Relaxed surfaces of MgZnB4Co4 (P2/c)

Miller indices refer to the conventional cell with roughly a = 4.2 Å, b = 11.1 Å, c = 4.2 Å, beta = 93.1°. A slab's termination, or an adsorbate's site, needn't be the most stable one. Unless it was free, the lattice is the bulk crystal's, which may come from another functional.

A (010) slab (16 B, 16 Co, 4 Mg and 4 Zn atoms), relaxed in RPBE:
40
Lattice="5.708 0 0 0.0249 5.9824 0 0 0 23.8226" pbc="T T F"
Mg 2.15 2.243 7.072
Mg 5.017 5.235 7.072
Zn 5.004 2.243 7.334
Zn 2.163 5.235 7.334
Co 0.717 0.748 9.025
Co 3.571 0.748 9.022
Co 0.729 3.739 9.022
Co 3.583 3.739 9.025
B 2.15 2.244 9.569
B 5.004 2.244 9.6
B 2.162 5.235 9.6
B 5.016 5.235 9.569
B 4.998 0.745 10.606
B 2.144 0.75 10.606
B 2.156 3.737 10.606
B 5.01 3.742 10.606
Co 0.727 2.245 11.099
Co 3.573 2.242 11.098
Co 0.731 5.233 11.098
Co 3.594 5.236 11.099
Co 2.14 0.746 12.724
Co 5.002 0.75 12.724
Co 2.16 3.741 12.724
Co 5.006 3.737 12.724
B 0.723 2.241 13.217
B 3.577 2.246 13.217
B 0.735 5.237 13.217
B 3.59 5.232 13.217
B 3.571 0.748 14.223
B 0.729 3.739 14.223
B 0.717 0.748 14.253
B 3.583 3.739 14.253
Co 2.15 2.243 14.798
Co 5.004 2.244 14.801
Co 2.163 5.235 14.801
Co 5.016 5.234 14.798
Zn 3.57 0.748 16.489
Zn 0.729 3.739 16.489
Mg 0.717 0.748 16.751
Mg 3.583 3.739 16.751

A (010) slab with C added as an adsorbate (32 B, 1 C, 32 Co, 8 Mg and 8 Zn atoms), relaxed in RPBE with the first 40 atoms held:
81
Lattice="-5.683 5.9824 0 -5.7329 -5.9824 0 0 0 23.8226" pbc="T T F"
Mg -3.583 -3.739 5.822
Mg -6.424 -0.748 5.822
Mg -0.716 -0.748 5.822
Mg -3.558 2.243 5.822
Zn -6.437 -3.739 6.084
Zn -9.278 -0.748 6.084
Zn -3.57 -0.748 6.084
Zn -6.412 2.243 6.084
Co -5.016 -5.234 7.775
Co -7.858 -2.243 7.775
Co -5.004 -2.243 7.772
Co -2.15 -2.243 7.775
Co -7.845 0.748 7.772
Co -4.991 0.748 7.775
Co -2.137 0.748 7.772
Co -4.979 3.739 7.772
B -6.437 -3.739 8.35
B -3.583 -3.739 8.319
B -9.279 -0.748 8.35
B -6.425 -0.748 8.319
B -3.571 -0.748 8.35
B -0.717 -0.748 8.319
B -6.412 2.244 8.35
B -3.558 2.244 8.319
B -6.431 -2.241 9.356
B -3.577 -2.246 9.356
B -6.418 0.745 9.356
B -0.71 0.745 9.356
B -9.272 0.75 9.356
B -3.564 0.75 9.356
B -6.406 3.742 9.356
B -3.552 3.737 9.356
Co -5.006 -3.737 9.849
Co -7.847 -0.746 9.849
Co -5.002 -0.749 9.848
Co -2.139 -0.746 9.849
Co -7.843 2.242 9.848
Co -4.981 2.245 9.849
Co -2.135 2.242 9.848
Co -4.977 5.233 9.848
Co -6.437 -5.238 11.453
Co -3.58 -2.27 11.487
Co -6.429 -2.233 11.49
Co -6.42 0.738 11.49
Co -9.269 0.775 11.487
Co -3.574 0.759 11.469
Co -6.412 3.743 11.453
Co -3.542 3.729 11.469
B -2.145 -0.752 11.942
B -10.703 -0.743 11.942
B -7.86 -3.738 11.962
B -5.014 -3.741 11.984
B -7.861 -0.746 11.984
B -4.987 -0.749 11.984
B -7.834 2.246 11.984
B -4.988 2.243 11.962
B -5.006 -2.25 13.008
B -7.852 -2.247 13.009
B -2.151 -2.242 12.994
B -10.697 0.747 12.994
B -2.137 0.744 12.957
B -7.842 0.755 13.007
B -4.996 0.752 13.009
B -4.978 3.744 12.957
Co -6.454 -3.799 13.538
Co -9.317 -0.753 13.517
Co -3.53 -0.742 13.517
Co -0.716 -0.747 13.511
Co -6.394 2.305 13.538
Co -6.423 -0.747 13.583
Co -3.557 2.244 13.574
Co -3.582 -3.738 13.664
Zn -2.119 0.713 15.235
Zn -4.994 3.776 15.235
Zn -5.052 -2.196 15.323
Zn -7.795 0.703 15.322
Mg -2.131 -2.203 15.479
Mg -10.715 0.709 15.478
Mg -7.921 -2.323 15.576
Mg -4.925 0.83 15.575
C -6.423 -0.746 15.685

A (010) slab with O added as an adsorbate (32 B, 32 Co, 8 Mg, 1 O and 8 Zn atoms), relaxed in RPBE with the first 40 atoms held:
81
Lattice="-5.683 5.9824 0 -5.7329 -5.9824 0 0 0 23.8226" pbc="T T F"
Mg -3.583 -3.739 5.822
Mg -6.424 -0.748 5.822
Mg -0.716 -0.748 5.822
Mg -3.558 2.243 5.822
Zn -6.437 -3.739 6.084
Zn -9.278 -0.748 6.084
Zn -3.57 -0.748 6.084
Zn -6.412 2.243 6.084
Co -5.016 -5.234 7.775
Co -7.858 -2.243 7.775
Co -5.004 -2.243 7.772
Co -2.15 -2.243 7.775
Co -7.845 0.748 7.772
Co -4.991 0.748 7.775
Co -2.137 0.748 7.772
Co -4.979 3.739 7.772
B -6.437 -3.739 8.35
B -3.583 -3.739 8.319
B -9.279 -0.748 8.35
B -6.425 -0.748 8.319
B -3.571 -0.748 8.35
B -0.717 -0.748 8.319
B -6.412 2.244 8.35
B -3.558 2.244 8.319
B -6.431 -2.241 9.356
B -3.577 -2.246 9.356
B -6.418 0.745 9.356
B -0.71 0.745 9.356
B -9.272 0.75 9.356
B -3.564 0.75 9.356
B -6.406 3.742 9.356
B -3.552 3.737 9.356
Co -5.006 -3.737 9.849
Co -7.847 -0.746 9.849
Co -5.002 -0.749 9.848
Co -2.139 -0.746 9.849
Co -7.843 2.242 9.848
Co -4.981 2.245 9.849
Co -2.135 2.242 9.848
Co -4.977 5.233 9.848
Co -9.276 -2.236 11.477
Co -6.437 -2.242 11.475
Co -3.573 -2.23 11.466
Co -9.276 0.735 11.466
Co -6.412 0.747 11.476
Co -3.573 0.74 11.477
Co -0.707 0.739 11.481
Co -6.409 3.748 11.481
B -7.851 -3.736 11.969
B -5.008 -3.742 11.951
B -2.148 -0.752 11.975
B -10.701 -0.744 11.975
B -7.848 -0.749 11.97
B -5.001 -0.746 11.97
B -7.841 2.247 11.951
B -4.998 2.24 11.969
B -7.856 -2.246 13.01
B -5.003 -2.245 12.974
B -2.156 -2.243 13.001
B -10.693 0.747 13.001
B -7.845 0.75 12.974
B -2.144 0.749 12.969
B -4.993 0.75 13.01
B -4.972 3.738 12.969
Co -3.583 -3.739 13.494
Co -3.558 2.243 13.503
Co -6.404 -3.74 13.553
Co -3.59 -0.755 13.576
Co -9.259 -0.74 13.576
Co -6.425 -0.748 13.569
Co -0.717 -0.748 13.598
Co -6.444 2.245 13.553
Zn -2.067 0.708 15.24
Zn -5.05 3.779 15.24
Zn -5.035 -2.246 15.258
Zn -7.815 0.751 15.258
Mg -4.928 -5.132 15.502
Mg -7.889 -2.29 15.519
Mg -4.961 0.795 15.519
Mg -7.921 3.636 15.502
O -3.558 2.243 15.833
